Hexagonal V4AgAlC2 from first principles

This crystal was derived from V4AuAlC2 (P-6m2; itself a constructed crystal) by replacing Au by Ag.

Method
Our DFT code relaxed the cell in r2SCAN, with our DFT code's soft PAW datasets, plane waves to 500 eV, Gaussian smearing of 0.1 eV. A copy was also relaxed with PBEsol (our DFT code).

Computing times, on virtual CPUs of a shared Intel Xeon server
Method | k-points | One run
r2SCAN (our DFT code) | 16×16×3 | 72 s on 1 CPU
PBEsol (our DFT code) | 16×16×3 | 58 s on 1 CPU
OFR2 (VASP) | 16×16×3 | not given
MS2 (VASP) | 16×16×3 | not given
HSE06 (our DFT code) | 13×13×3 | 70 s on 6 CPUs
HISS (our DFT code) | 13×13×3 | 63 s on 6 CPUs
One run is the wall time to compute the 8-atom cell from scratch, at fixed geometry with those k-points, plus any analysis of its bands, orbitals and charges, which differs between methods.

The formation energy's elemental references include diamond-cubic C. The resistivity is only the part that phonons cause in a perfect, ordered crystal, by the Boltzmann equation with harmonic phonons and no thermal expansion. In tests, half of 74 compounds measured 1.1 to 2 times r2SCAN's value, or 1.2 to 2.1 times PBEsol's, in part from their defects. A quarter measured more, carbides often several times as much, and a few about a third less than was computed. The mean over directions is the inverse of the mean conductivity, and is near a polycrystal's value.

Structure
data_V4AgAlC2
_symmetry_space_group_name_H-M 'P-6m2'
_symmetry_Int_Tables_number 187
_cell_length_a 2.902
_cell_length_b 2.902
_cell_length_c 13.349
_cell_angle_alpha 90
_cell_angle_beta 90
_cell_angle_gamma 120
loop_
_atom_site_label
_atom_site_fract_x
_atom_site_fract_y
_atom_site_fract_z
C1 0.3333 0.6667 0.2542
Al1 0 0 0.5
V1 0.6667 0.3333 0.3381
V2 0 0 0.174
Ag1 0.6667 0.3333 0

Stability
At 0 K, r2SCAN finds no imaginary vibration in a supercell of 400 atoms.

Properties
Formation energy (eV/atom): r2SCAN gives −0.459, PBEsol gives −0.441
Volume per atom (Å³): r2SCAN gives 12.17, PBEsol gives 11.95
Resistivity from phonons at 300 K (mean over directions), in μΩ cm: r2SCAN gives 33.2, PBEsol gives 24.0
Bulk modulus (GPa): PBEsol gives 181

It has no band gap in r2SCAN, and the states at the Fermi level are mainly V d. It has none in HSE06 or HISS either.